Relaxed structures: In0.125Al0.8125Ga0.0625As0.4375P0.5625/In0.25Al0.75As0.5P0.5 on AlAs0.5P0.5(001)

Each layer is strained to the substrate's lattice, and an alloy is one quasirandom cell.

Bulk In0.125Al0.8125Ga0.0625As0.4375P0.5625, strained in its (001) plane (13 Al, 7 As, 1 Ga, 2 In and 9 P atoms), relaxed in r2SCAN+rVV10:
32
Lattice="7.8687 0 0 0 7.8687 0 0 0 11.2647" pbc="T T T"
Al 4.006 3.991 0.689
Al 7.807 3.995 0.685
In 3.954 7.818 0.738
Al 7.849 7.801 0.732
As 1.97 4.056 2.035
P 5.911 3.957 2.128
P 1.864 7.749 2.125
P 6.006 7.852 2.211
In 1.913 1.946 3.533
Al 5.957 1.981 3.493
Al 5.919 5.893 3.543
Al 1.952 5.93 3.589
P 3.949 5.915 4.905
P 7.854 5.903 4.929
As 4.041 1.959 4.987
P 7.753 1.965 5.015
Al 3.949 4.001 6.315
Al 7.848 3.957 6.279
Al 7.807 7.844 6.321
Ga 3.992 7.805 6.357
As 1.946 3.957 7.709
As 5.919 3.966 7.738
As 1.956 7.844 7.732
P 5.913 7.832 7.75
Al 5.92 1.927 9.084
Al 1.95 1.978 9.128
Al 1.946 5.887 9.206
Al 5.92 5.935 9.163
As 3.951 2.049 10.497
P 3.958 5.821 10.473
As 7.853 1.947 10.587
P 7.841 5.915 10.559

Bulk In0.25Al0.75As0.5P0.5, strained in its (001) plane (12 Al, 8 As, 4 In and 8 P atoms), relaxed in r2SCAN+rVV10:
32
Lattice="7.8687 0 0 0 7.8687 0 0 0 11.526" pbc="T T T"
In 0.066 7.857 0.742
Al 0.021 3.945 0.794
Al 3.917 3.985 0.839
Al 3.863 7.815 0.802
P 5.92 4.034 2.12
P 1.954 3.939 2.212
As 5.823 7.772 2.21
P 2.045 0 2.304
Al 1.977 1.988 3.629
Al 5.944 5.835 3.628
Al 1.938 5.885 3.586
In 5.892 2.033 3.668
P 0.019 5.885 4.984
As 3.927 5.873 4.998
P 0.112 1.981 5.099
P 3.82 1.988 5.116
Al 3.918 0.006 6.41
Al 0.063 3.97 6.408
Al 0.019 7.834 6.366
Al 3.873 3.926 6.452
P 1.965 4.028 7.812
As 5.903 4.011 7.786
As 1.956 7.783 7.838
As 5.913 7.794 7.809
In 1.947 2.029 9.342
Al 1.98 5.844 9.293
Al 5.879 5.887 9.328
In 5.919 1.982 9.388
As 0.016 5.784 10.712
As 3.906 5.887 10.804
P 0.015 2.082 10.923
As 3.915 1.974 11.016

A superlattice of the two layers (37 Al, 19 As, 1 Ga, 10 In and 29 P atoms), relaxed in r2SCAN:
96
Lattice="7.8687 0 0 0 7.8687 0 0 0 34.1901" pbc="T T T"
Al 7.845 3.956 0.675
Al 0 7.824 0.685
In 3.947 7.858 0.723
Al 3.977 3.915 0.755
P 5.934 3.926 2.118
As 1.956 4.048 2.091
P 1.859 7.74 2.12
P 6.022 7.861 2.175
Al 5.973 1.967 3.501
Al 5.926 5.89 3.515
In 1.904 1.923 3.556
Al 1.95 5.938 3.606
P 3.962 5.915 4.903
P 7.846 5.904 4.933
As 4.048 1.953 4.992
P 7.75 1.956 5.041
Al 3.954 4 6.321
Al 7.847 3.958 6.292
Al 7.806 7.836 6.337
Ga 4 7.801 6.367
As 1.948 3.96 7.725
As 1.957 7.841 7.743
As 5.919 3.968 7.757
P 5.916 7.83 7.765
Al 5.923 1.923 9.098
Al 1.947 1.975 9.144
Al 1.944 5.892 9.227
Al 5.923 5.941 9.183
As 3.954 2.036 10.509
P 3.961 5.841 10.489
As 7.849 1.942 10.613
P 7.838 5.927 10.59
Al 4.015 3.995 11.937
Al 7.794 3.997 11.968
In 3.954 7.823 12.05
Al 7.845 7.806 12.05
As 1.986 4.063 13.266
P 5.888 3.966 13.408
P 1.863 7.763 13.45
P 6.003 7.856 13.548
In 1.942 2 14.814
Al 5.932 2.012 14.805
Al 1.965 5.893 14.855
Al 5.9 5.875 14.866
P 0.014 5.783 16.179
P 3.914 5.9 16.239
As 4.033 1.979 16.341
P 7.768 2.105 16.259
In 0.028 7.862 17.617
Al 0.001 3.965 17.682
Al 3.926 4.011 17.703
Al 3.891 7.806 17.674
P 5.91 4.051 19.017
P 2.042 0.017 19.147
P 1.956 3.933 19.072
As 5.816 7.772 19.121
Al 1.937 5.893 20.442
Al 1.979 1.989 20.502
Al 5.941 5.837 20.533
In 5.888 2.044 20.556
P 0.029 5.887 21.867
As 3.912 5.878 21.881
P 0.115 1.985 21.98
P 3.814 1.992 22.001
Al 3.914 0.009 23.294
Al 3.867 3.93 23.34
Al 0.065 3.973 23.298
Al 0.021 7.837 23.252
P 1.964 4.029 24.706
As 5.9 4.011 24.679
As 1.957 7.783 24.727
As 5.91 7.794 24.695
In 1.951 2.026 26.235
Al 1.982 5.846 26.185
Al 5.876 5.89 26.223
In 5.913 1.978 26.288
As 0.017 5.791 27.602
As 3.901 5.887 27.707
P 0.02 2.072 27.815
As 3.908 1.971 27.926
Al 0.023 3.942 29.198
Al 3.85 7.811 29.246
In 0.079 7.853 29.179
Al 3.912 3.985 29.276
P 5.937 4.029 30.529
P 1.934 3.941 30.641
As 5.823 7.767 30.631
P 2.045 7.862 30.776
Al 5.964 5.827 32.036
Al 1.962 2.005 32.081
In 5.913 2.029 32.082
Al 1.921 5.862 32.055
As 3.96 5.764 33.393
P 3.839 2.076 33.509
P 7.857 5.886 33.458
P 0.101 1.96 33.568
